Relaxed structures from a DFT study of Si on As's site at the Ga core of the 30° Shockley partial in GaAs (F-43m)

They can include metastable forms and reference structures, such as a clean host or a free molecule. Learned potentials proposed many of the starting structures, and made any amorphous part.

The defect in the dipole's cell (As287Ga288Si, charge -1), relaxed in r2SCAN:
576
Lattice="21.4436 -19.6645 0.9696 20.3312 19.6645 -0.8532 0 0 16.0337" pbc="T T T"
As 12.495 9.412 -0.36
Ga 28.725 10.222 -0.285
As 17.197 6.134 -0.182
As 24.154 6.12 -0.15
Ga 26.462 6.932 -0.203
As 19.49 9.396 -0.162
As 26.428 9.386 -0.208
Ga 14.831 10.223 -0.232
Ga 21.806 10.208 -0.156
As 14.853 12.679 -0.205
As 21.915 2.85 -0.07
Ga 17.263 3.684 -0.117
Ga 24.223 3.667 -0.095
Ga 19.519 6.943 -0.149
As 21.805 12.663 -0.121
Ga 17.182 13.498 -0.132
Ga 24.114 13.478 -0.149
As 24.136 15.932 -0.075
Ga 22.027 0.398 0.047
As 17.243 15.951 -0.048
Ga 19.573 16.781 -0.019
As 12.969 -0.455 0.143
Ga 15.215 0.416 0.054
Ga 26.863 -2.859 0.237
Ga 12.987 -2.916 0.289
As 31.648 -3.595 0.387
Ga 10.73 -6.305 0.471
Ga 31.617 -6.062 0.492
As 10.757 -3.895 0.477
As 8.392 -7.008 0.597
Ga 6.098 -2.9 0.721
Ga 33.997 -2.723 0.851
As 6.14 -0.425 0.861
Ga 3.901 0.443 0.967
As 41.219 -0.421 1.098
Ga 38.917 0.399 1.156
As 4.218 2.886 1.204
Si 34.143 -0.364 1.272
Ga 6.578 3.69 1.267
As 6.635 6.147 1.369
Ga 34.494 3.733 1.503
As 34.525 6.183 1.538
Ga 8.98 6.935 1.557
Ga 11.329 10.264 1.617
As 11.428 2.812 1.683
As 32.189 2.985 1.686
As 13.69 6.134 1.722
Ga 29.914 6.992 1.675
As 29.892 9.434 1.696
As 9.583 -0.62 1.765
Ga 13.744 3.679 1.798
As 27.625 6.131 1.792
Ga 16.02 6.949 1.807
As 16.002 9.403 1.786
As 22.963 9.388 1.844
Ga 18.327 10.218 1.839
Ga 25.273 10.2 1.806
As 25.263 12.652 1.836
As 18.435 2.857 1.911
As 25.386 2.853 1.912
Ga 20.749 3.67 1.922
Ga 27.687 3.672 1.852
As 20.682 6.123 1.863
Ga 22.996 6.935 1.855
As 18.338 12.673 1.874
Ga 20.657 13.49 1.894
As 23.219 -0.421 2.049
As 30.034 -0.4 1.969
Ga 25.523 0.399 2.012
As 20.707 15.945 1.976
Ga 23.022 16.775 1.959
As 16.277 -0.414 2.114
Ga 11.766 0.399 2.076
Ga 18.576 0.409 2.07
As 18.725 -16.795 2.208
Ga 21.031 -15.962 2.176
As 21.042 -3.685 2.191
Ga 16.409 -2.867 2.217
Ga 23.356 -2.871 2.192
As 21.104 -13.505 2.252
Ga 16.494 -12.673 2.313
Ga 23.421 -12.685 2.262
As 16.501 -10.22 2.336
As 23.447 -10.228 2.289
Ga 18.808 -9.406 2.292
Ga 25.771 -9.413 2.332
As 18.788 -6.953 2.274
As 25.765 -6.957 2.306
Ga 21.099 -6.138 2.257
As 14.116 -3.703 2.308
As 28.052 -3.678 2.283
Ga 30.376 -2.813 2.303
Ga 32.212 0.607 2.296
Ga 14.155 -6.158 2.353
Ga 28.092 -6.132 2.376
Ga 9.556 -3.009 2.409
As 30.449 -10.255 2.483
Ga 11.877 -9.442 2.468
As 11.861 -6.998 2.497
As 32.796 -6.929 2.532
Ga 7.234 -6.201 2.616
As 7.251 -3.756 2.671
Ga 7.494 0.417 2.747
Ga 35.141 -6.137 2.763
As 35.186 -3.692 2.823
Ga 37.535 -2.881 2.939
As 2.833 -0.424 2.976
Ga 0.545 0.418 3.035
As 37.791 -0.431 3.156
Ga 35.476 0.326 3.166
As 7.796 2.83 3.26
As 35.619 2.834 3.458
Ga 10.169 3.591 3.609
As 10.164 6.076 3.594
Ga 33.38 6.986 3.561
As 12.496 9.409 3.649
Ga 31.091 3.843 3.691
As 31.051 6.262 3.685
Ga 12.493 6.937 3.7
Ga 28.738 10.222 3.72
As 14.928 2.856 3.846
As 28.845 2.859 3.845
As 17.192 6.126 3.827
Ga 26.469 6.944 3.802
As 19.491 9.394 3.845
As 26.434 9.397 3.799
Ga 14.83 10.222 3.78
As 14.85 12.679 3.808
As 21.92 2.853 3.936
Ga 17.255 3.673 3.896
Ga 24.224 3.668 3.911
As 24.162 6.123 3.856
Ga 19.515 6.94 3.86
Ga 21.809 10.211 3.852
As 21.817 12.667 3.885
Ga 17.179 13.492 3.884
Ga 24.13 13.487 3.858
As 24.181 15.947 3.93
Ga 22.062 0.401 4.044
Ga 28.911 0.377 3.987
As 17.233 15.946 3.972
Ga 19.559 16.776 3.996
As 19.766 -0.418 4.065
As 26.622 -0.423 4.064
Ga 15.057 0.412 4.088
As 22.182 -16.783 4.173
Ga 17.566 -15.971 4.229
Ga 24.508 -15.953 4.184
As 17.577 -3.689 4.218
As 24.529 -3.692 4.22
Ga 19.879 -2.869 4.186
As 12.732 -0.434 4.199
As 17.638 -13.508 4.299
As 24.582 -13.497 4.269
Ga 19.944 -12.686 4.264
Ga 26.913 -12.682 4.332
As 19.963 -10.228 4.293
Ga 22.279 -9.411 4.29
As 15.326 -6.963 4.342
As 22.264 -6.956 4.271
Ga 17.63 -6.142 4.28
Ga 24.584 -6.145 4.294
Ga 12.94 -2.883 4.301
Ga 26.849 -2.866 4.251
As 13.049 -10.241 4.44
As 26.95 -10.221 4.35
Ga 15.348 -9.413 4.352
As 29.3 -6.929 4.406
As 31.664 -3.573 4.388
Ga 29.285 -9.4 4.458
Ga 10.671 -6.142 4.489
Ga 31.633 -6.052 4.494
As 10.637 -3.661 4.501
As 8.384 -6.993 4.605
Ga 6.168 -2.901 4.723
Ga 34.055 -2.827 4.837
As 6.418 -0.437 4.818
Ga 32.253 0.645 4.792
Ga 4.09 0.417 4.938
As 41.161 -0.425 5.134
Ga 38.869 0.408 5.197
As 4.248 2.874 5.202
As 34.385 -0.418 5.255
Ga 6.595 3.68 5.261
As 6.647 6.141 5.365
Ga 34.515 3.742 5.47
As 34.533 6.187 5.544
As 32.233 2.962 5.634
Ga 8.986 6.936 5.558
Ga 11.33 10.265 5.623
As 11.386 2.788 5.715
As 13.679 6.116 5.735
Ga 29.905 7.005 5.713
As 29.889 9.443 5.718
Ga 13.724 3.653 5.816
Ga 27.676 3.679 5.83
As 27.619 6.137 5.802
Ga 16.012 6.936 5.816
As 16.001 9.393 5.793
Ga 18.327 10.209 5.847
Ga 25.271 10.196 5.815
As 30.252 -0.344 5.949
As 18.44 2.857 5.917
As 25.377 2.854 5.923
Ga 20.752 3.67 5.929
As 20.684 6.122 5.87
Ga 22.998 6.933 5.86
As 22.962 9.386 5.852
As 25.258 12.646 5.851
As 18.345 12.664 5.88
Ga 20.664 13.487 5.898
Ga 18.595 0.408 6.042
As 20.719 15.943 5.975
Ga 23.033 16.781 5.953
As 16.302 -0.42 6.061
As 23.189 -0.424 6.079
Ga 25.48 0.399 6.052
As 18.715 -16.79 6.218
Ga 21.027 -15.959 6.188
As 21.038 -3.687 6.206
Ga 16.41 -2.872 6.211
Ga 23.351 -2.874 6.205
As 21.099 -13.501 6.261
Ga 16.501 -12.671 6.317
Ga 23.417 -12.677 6.271
As 16.502 -10.219 6.349
As 23.449 -10.221 6.297
Ga 18.809 -9.406 6.303
Ga 25.775 -9.404 6.342
As 18.786 -6.953 6.289
As 25.775 -6.946 6.313
Ga 14.16 -6.162 6.347
Ga 21.097 -6.14 6.27
As 14.118 -3.708 6.286
As 28.078 -3.657 6.286
Ga 30.406 -2.776 6.308
Ga 11.625 0.387 6.273
Ga 11.877 -9.445 6.443
As 11.864 -7.002 6.438
Ga 28.106 -6.117 6.381
As 30.452 -10.254 6.489
As 32.792 -6.926 6.542
Ga 7.228 -6.213 6.635
Ga 9.523 -3.007 6.626
As 7.225 -3.772 6.717
Ga 35.134 -6.139 6.775
As 35.175 -3.683 6.87
As 2.878 -0.417 6.917
Ga 7.351 0.437 6.948
Ga 37.526 -2.874 6.956
Ga 0.587 0.419 6.993
As 37.703 -0.415 7.198
As 9.517 -0.613 7.257
Ga 35.396 0.435 7.315
As 7.758 2.857 7.288
As 35.597 2.896 7.475
Ga 10.148 3.609 7.631
As 10.155 6.087 7.605
Ga 33.373 6.99 7.565
Ga 31.096 3.721 7.667
As 31.07 6.178 7.679
Ga 12.49 6.94 7.708
As 12.496 9.412 7.655
Ga 28.724 10.224 7.733
As 28.819 2.881 7.841
As 17.199 6.132 7.835
Ga 26.461 6.933 7.814
As 26.427 9.386 7.81
Ga 14.832 10.22 7.784
As 14.857 12.678 7.81
Ga 29.005 0.434 7.91
As 14.949 2.854 7.853
As 21.915 2.85 7.948
Ga 17.264 3.682 7.9
Ga 24.222 3.667 7.922
As 24.153 6.12 7.867
Ga 19.52 6.942 7.868
As 19.491 9.394 7.855
Ga 21.808 10.207 7.861
As 21.807 12.661 7.896
Ga 17.189 13.491 7.885
Ga 24.116 13.477 7.868
As 24.139 15.932 7.943
As 26.7 -0.41 8.036
As 17.252 15.946 7.969
Ga 19.581 16.778 7.998
As 19.722 -0.416 8.084
Ga 15.215 0.415 8.071
Ga 22.025 0.398 8.066
As 22.193 -16.784 8.172
Ga 17.575 -15.966 8.244
Ga 24.519 -15.955 8.182
As 17.56 -3.685 8.229
As 24.541 -3.684 8.226
Ga 19.865 -2.868 8.195
As 12.97 -0.455 8.159
As 17.636 -13.505 8.309
As 24.587 -13.499 8.268
Ga 19.945 -12.685 8.275
Ga 26.92 -12.692 8.333
As 19.967 -10.227 8.301
Ga 22.282 -9.409 8.299
As 22.27 -6.954 8.279
Ga 17.617 -6.14 8.29
Ga 24.592 -6.138 8.301
Ga 12.987 -2.916 8.305
Ga 26.864 -2.858 8.251
As 13.027 -10.222 8.448
As 26.951 -10.228 8.357
Ga 15.336 -9.413 8.361
As 15.311 -6.96 8.353
As 29.295 -6.933 8.416
As 31.644 -3.581 8.406
Ga 29.284 -9.405 8.466
Ga 10.729 -6.305 8.488
Ga 31.626 -6.06 8.508
As 10.757 -3.895 8.495
As 8.392 -7.006 8.615
Ga 6.1 -2.9 8.739
Ga 34.004 -2.804 8.871
As 6.144 -0.425 8.879
Ga 3.905 0.443 8.986
As 41.227 -0.423 9.115
Ga 38.933 0.407 9.171
As 4.221 2.887 9.221
As 34.162 -0.364 9.287
Ga 6.58 3.69 9.284
As 6.636 6.147 9.386
Ga 34.493 3.74 9.518
As 34.525 6.186 9.552
Ga 8.981 6.935 9.573
Ga 11.33 10.261 9.633
As 11.428 2.812 9.7
As 32.191 2.992 9.691
As 13.691 6.133 9.738
Ga 29.912 6.991 9.691
As 29.891 9.433 9.713
As 9.584 -0.62 9.783
Ga 13.744 3.678 9.815
As 27.624 6.131 9.809
Ga 16.02 6.948 9.823
As 16.003 9.402 9.802
Ga 25.273 10.2 9.823
As 18.434 2.857 9.929
As 25.386 2.853 9.93
Ga 20.748 3.67 9.939
Ga 27.687 3.672 9.868
As 20.682 6.123 9.881
Ga 22.995 6.935 9.872
As 22.963 9.388 9.862
Ga 18.328 10.216 9.856
As 18.34 12.671 9.893
As 25.264 12.653 9.854
Ga 20.659 13.489 9.911
As 30.044 -0.41 9.974
Ga 25.523 0.4 10.03
As 20.709 15.944 9.995
Ga 23.024 16.775 9.976
As 16.277 -0.415 10.132
As 23.22 -0.42 10.067
Ga 11.767 0.399 10.093
Ga 18.575 0.408 10.088
As 18.729 -16.791 10.224
Ga 21.038 -15.961 10.192
As 21.042 -3.686 10.207
Ga 16.408 -2.867 10.234
Ga 23.356 -2.871 10.209
As 21.104 -13.504 10.268
Ga 16.496 -12.674 10.328
Ga 23.423 -12.685 10.278
As 23.448 -10.228 10.306
Ga 18.808 -9.407 10.308
Ga 25.773 -9.412 10.349
As 18.787 -6.954 10.291
As 25.767 -6.956 10.322
Ga 21.099 -6.139 10.274
As 14.115 -3.703 10.325
As 28.054 -3.677 10.3
Ga 30.379 -2.823 10.338
As 16.5 -10.221 10.352
Ga 14.155 -6.158 10.37
Ga 28.094 -6.132 10.394
Ga 9.556 -3.009 10.426
Ga 32.174 0.651 10.397
As 30.45 -10.254 10.5
Ga 11.876 -9.442 10.484
As 11.86 -6.998 10.514
As 32.794 -6.93 10.55
Ga 7.234 -6.2 10.634
As 7.251 -3.755 10.688
Ga 35.139 -6.145 10.773
Ga 7.496 0.416 10.765
As 35.19 -3.691 10.856
Ga 37.545 -2.888 10.954
As 2.835 -0.424 10.993
Ga 0.548 0.418 11.054
As 37.794 -0.435 11.159
Ga 35.505 0.358 11.252
As 7.796 2.83 11.277
As 35.616 2.853 11.475
Ga 10.17 3.591 11.626
As 10.164 6.075 11.611
Ga 33.38 6.987 11.578
Ga 31.093 3.838 11.712
As 31.052 6.257 11.698
Ga 12.493 6.936 11.716
As 12.495 9.408 11.666
Ga 28.738 10.222 11.738
As 17.191 6.126 11.844
Ga 26.469 6.944 11.819
As 26.433 9.397 11.817
Ga 14.829 10.224 11.793
As 14.847 12.682 11.822
As 14.928 2.856 11.863
As 28.846 2.856 11.862
Ga 17.255 3.673 11.913
Ga 24.225 3.668 11.928
As 24.162 6.123 11.873
Ga 19.514 6.94 11.877
As 19.491 9.395 11.863
Ga 21.809 10.211 11.87
As 21.817 12.667 11.903
Ga 17.177 13.494 11.899
Ga 24.13 13.487 11.876
As 24.181 15.947 11.948
Ga 28.924 0.373 12.005
As 21.92 2.853 11.953
As 17.229 15.948 11.995
Ga 19.556 16.776 12.012
As 19.766 -0.418 12.082
As 26.632 -0.423 12.077
Ga 15.057 0.412 12.105
Ga 22.062 0.401 12.061
As 22.183 -16.783 12.19
Ga 17.576 -15.97 12.248
Ga 24.51 -15.953 12.201
As 17.576 -3.69 12.235
As 24.53 -3.692 12.236
Ga 19.879 -2.869 12.202
As 12.732 -0.434 12.216
As 17.637 -13.507 12.316
As 24.582 -13.497 12.286
Ga 19.946 -12.686 12.281
Ga 26.914 -12.683 12.349
As 19.963 -10.228 12.309
Ga 22.279 -9.411 12.306
As 22.264 -6.956 12.287
Ga 17.63 -6.142 12.297
Ga 24.585 -6.145 12.311
Ga 12.94 -2.883 12.318
Ga 26.851 -2.868 12.27
As 26.949 -10.222 12.367
Ga 15.348 -9.414 12.369
As 15.326 -6.964 12.358
As 29.299 -6.931 12.424
As 31.663 -3.581 12.415
As 13.048 -10.241 12.455
Ga 29.284 -9.403 12.476
Ga 10.671 -6.142 12.506
Ga 31.632 -6.06 12.517
As 10.637 -3.661 12.518
As 8.384 -6.993 12.623
Ga 6.168 -2.901 12.741
As 6.417 -0.437 12.836
Ga 34.05 -2.837 12.873
Ga 32.276 0.637 12.881
Ga 4.089 0.416 12.956
As 41.151 -0.424 13.144
Ga 38.857 0.41 13.227
As 4.247 2.874 13.22
As 34.406 -0.431 13.286
Ga 6.594 3.679 13.277
As 6.645 6.14 13.382
Ga 34.518 3.749 13.507
As 34.533 6.193 13.561
Ga 8.985 6.934 13.574
Ga 11.328 10.262 13.641
As 11.386 2.788 13.732
As 32.235 2.967 13.66
Ga 29.907 7.001 13.729
As 29.89 9.44 13.733
Ga 13.724 3.654 13.833
Ga 27.678 3.677 13.849
As 13.678 6.117 13.752
As 27.62 6.135 13.818
Ga 16.011 6.94 13.832
As 15.998 9.396 13.808
Ga 25.271 10.196 13.833
As 18.44 2.858 13.934
As 25.379 2.853 13.939
Ga 20.752 3.671 13.946
As 20.684 6.123 13.887
Ga 22.997 6.933 13.877
As 22.962 9.386 13.869
Ga 18.325 10.212 13.863
As 25.257 12.646 13.868
As 18.341 12.667 13.897
Ga 20.66 13.489 13.914
As 30.253 -0.357 13.973
As 20.714 15.944 13.992
Ga 23.029 16.781 13.969
As 16.302 -0.42 14.078
As 23.192 -0.423 14.093
Ga 18.594 0.408 14.059
Ga 25.485 0.398 14.067
As 18.715 -16.788 14.239
Ga 21.027 -15.958 14.204
As 21.039 -3.687 14.222
Ga 16.41 -2.872 14.227
Ga 23.351 -2.874 14.221
As 21.099 -13.501 14.279
Ga 16.502 -12.669 14.337
Ga 23.417 -12.677 14.288
As 23.448 -10.221 14.314
Ga 18.81 -9.405 14.32
As 18.786 -6.952 14.305
As 25.774 -6.948 14.33
Ga 21.097 -6.14 14.286
As 14.118 -3.708 14.303
As 28.075 -3.659 14.304
Ga 30.409 -2.794 14.345
Ga 11.625 0.387 14.29
As 16.502 -10.217 14.365
Ga 25.774 -9.406 14.359
Ga 14.16 -6.162 14.364
Ga 28.103 -6.12 14.401
As 30.45 -10.257 14.506
Ga 11.877 -9.446 14.46
As 11.864 -7.003 14.455
As 32.789 -6.932 14.562
Ga 9.522 -3.007 14.643
Ga 7.227 -6.213 14.652
As 7.225 -3.773 14.734
Ga 35.131 -6.138 14.791
As 35.163 -3.693 14.904
As 2.87 -0.416 14.932
Ga 37.507 -2.863 14.975
Ga 0.577 0.418 15.01
Ga 7.35 0.437 14.965
As 37.679 -0.403 15.211
As 9.516 -0.613 15.273
As 7.758 2.856 15.305
Ga 35.353 0.426 15.415
As 35.608 2.899 15.492
Ga 10.147 3.609 15.648
As 10.155 6.087 15.622
Ga 33.375 6.99 15.588
Ga 31.099 3.722 15.705
As 31.072 6.178 15.696
Ga 12.489 6.941 15.725
Ga 29.007 0.432 15.94
As 14.949 2.854 15.87
As 28.821 2.88 15.859
As 19.724 -0.416 16.099
As 26.7 -0.411 16.051
As 22.189 -16.785 16.189
Ga 24.516 -15.956 16.199
As 17.56 -3.685 16.246
As 24.54 -3.684 16.242
Ga 19.865 -2.867 16.212
Ga 17.572 -15.957 16.265
As 17.64 -13.498 16.328
As 24.584 -13.501 16.285
Ga 19.947 -12.681 16.293
As 19.968 -10.224 16.319
Ga 22.283 -9.408 16.316
As 22.27 -6.953 16.296
Ga 17.618 -6.139 16.308
Ga 24.591 -6.138 16.318
Ga 26.917 -12.695 16.35
As 26.948 -10.232 16.374
Ga 15.336 -9.412 16.379
As 15.311 -6.959 16.37
As 29.29 -6.94 16.434
As 13.028 -10.221 16.465
Ga 29.28 -9.409 16.483
